Relaxed structures: Pb(111) on Ti-ended PbTiO3(100) (tetragonal perovskite structure)

The metal film is strained to fit the substrate, and the learned potential PET-MAD placed it. DFT then relaxed the substrate's upper half and the film's two nearest planes, with the rest of the film rigid.

The strained film alone (32 Pb atoms), relaxed in r2SCAN+rVV10:
32
Lattice="-7.7487 4.215 0 -3.8744 -8.43 0 0 0 32.5197" pbc="T T F"
Pb -5.662 -7.201 18.078
Pb -3.243 -4.576 18.067
Pb -6.633 -4.035 18.072
Pb -10.029 -3.527 18.075
Pb -4.184 -1.401 18.07
Pb -7.588 -0.868 18.069
Pb -5.166 1.75 18.081
Pb -8.547 2.3 18.081
Pb -3.824 -6.446 20.82
Pb -7.221 -5.916 20.816
Pb -4.8 -3.29 20.806
Pb -8.176 -2.749 20.801
Pb -2.385 -0.658 20.831
Pb -5.777 -0.136 20.817
Pb -9.168 0.391 20.808
Pb -6.739 3.034 20.834
Pb -5.492 -5.196 23.809
Pb -8.882 -4.669 23.809
Pb -3.07 -2.562 23.809
Pb -6.461 -2.035 23.809
Pb -9.851 -1.508 23.809
Pb -0.649 0.073 23.809
Pb -4.039 0.6 23.809
Pb -7.429 1.126 23.809
Pb -5.976 -7.128 26.669
Pb -3.555 -4.494 26.669
Pb -6.945 -3.967 26.669
Pb -10.335 -3.44 26.669
Pb -1.133 -1.859 26.669
Pb -4.523 -1.332 26.669
Pb -7.913 -0.805 26.669
Pb -5.492 1.829 26.669

The substrate's slab alone (45 O, 15 Pb and 15 Ti atoms), relaxed in r2SCAN+rVV10:
75
Lattice="-7.7487 4.215 0 -3.8744 -8.43 0 0 0 32.5197" pbc="T T F"
O -5.811 -5.811 5.501
Pb -7.752 -4.431 5.5
Pb -3.878 -4.431 5.5
O -9.686 -1.596 5.501
O -5.811 -1.596 5.501
O -1.937 -1.596 5.501
Pb -7.752 -0.216 5.5
Pb -3.878 -0.216 5.5
O -5.811 2.619 5.501
Pb -7.752 3.999 5.5
Ti -5.812 -6.198 7.343
O -9.684 -3.761 7.339
O -5.81 -3.761 7.339
O -1.935 -3.761 7.339
Ti -9.686 -1.983 7.343
Ti -5.812 -1.983 7.343
Ti -1.937 -1.983 7.343
O -5.81 0.454 7.339
O -1.935 0.454 7.339
Ti -5.812 2.232 7.343
O -7.748 -5.8 7.377
O -3.874 -5.8 7.377
O -7.748 -1.585 7.377
O -3.874 -1.585 7.377
O -7.748 2.63 7.377
O -5.811 -5.821 9.332
Pb -7.749 -4.238 9.332
Pb -3.874 -4.238 9.332
O -9.686 -1.606 9.332
O -5.811 -1.606 9.332
O -1.937 -1.606 9.332
Pb -7.749 -0.023 9.332
Pb -3.874 -0.023 9.332
O -5.811 2.609 9.332
Pb -7.749 4.192 9.332
Ti -5.811 -6.171 11.228
Ti -9.686 -1.956 11.228
Ti -5.811 -1.956 11.228
Ti -1.937 -1.956 11.228
Ti -5.811 2.259 11.228
O -7.749 -5.811 11.263
O -3.874 -5.811 11.263
O -9.686 -3.717 11.259
O -5.811 -3.717 11.259
O -1.937 -3.717 11.259
O -7.749 -1.596 11.263
O -3.874 -1.596 11.263
O -5.811 0.498 11.259
O -1.937 0.498 11.259
O -7.749 2.619 11.263
O -5.811 -5.841 13.215
O -9.686 -1.626 13.215
O -5.811 -1.626 13.215
O -1.937 -1.626 13.215
O -5.811 2.589 13.215
Pb -3.874 -8.362 13.357
Pb -7.749 -4.147 13.357
Pb -3.874 -4.147 13.357
Pb -7.749 0.068 13.357
Pb -3.874 0.068 13.357
Ti -5.811 -6.148 15.017
Ti -9.686 -1.933 15.017
Ti -5.811 -1.933 15.017
Ti -1.937 -1.933 15.017
Ti -5.811 2.282 15.017
O -9.686 -3.688 15.07
O -5.811 -3.688 15.07
O -1.937 -3.688 15.07
O -5.811 0.527 15.07
O -1.937 0.527 15.07
O -7.749 -5.83 15.217
O -3.874 -5.83 15.217
O -7.749 -1.615 15.217
O -3.874 -1.615 15.217
O -7.749 2.6 15.217

The strained film alone (32 Pb atoms), relaxed in r2SCAN+rVV10:
32
Lattice="-7.7487 4.215 0 -3.8744 -8.43 0 0 0 32.5197" pbc="T T F"
Pb -5.337 -7.215 17.496
Pb -2.915 -4.581 17.496
Pb -6.306 -4.054 17.496
Pb -9.695 -3.527 17.496
Pb -3.884 -1.42 17.496
Pb -7.274 -0.893 17.496
Pb -4.853 1.742 17.496
Pb -8.243 2.268 17.496
Pb -3.509 -6.482 20.239
Pb -6.899 -5.956 20.239
Pb -4.477 -3.321 20.239
Pb -7.867 -2.794 20.239
Pb -2.056 -0.687 20.239
Pb -5.446 -0.16 20.239
Pb -8.836 0.367 20.239
Pb -6.414 3.001 20.239
Pb -5.225 -5.235 23.218
Pb -8.615 -4.708 23.218
Pb -2.803 -2.601 23.218
Pb -6.193 -2.074 23.218
Pb -9.583 -1.547 23.218
Pb -0.382 0.033 23.218
Pb -3.772 0.56 23.218
Pb -7.162 1.087 23.218
Pb -5.709 -7.167 26.078
Pb -3.287 -4.533 26.078
Pb -6.677 -4.006 26.078
Pb -10.068 -3.479 26.078
Pb -4.256 -1.372 26.078
Pb -7.646 -0.845 26.078
Pb -5.225 1.79 26.078
Pb -8.615 2.317 26.078
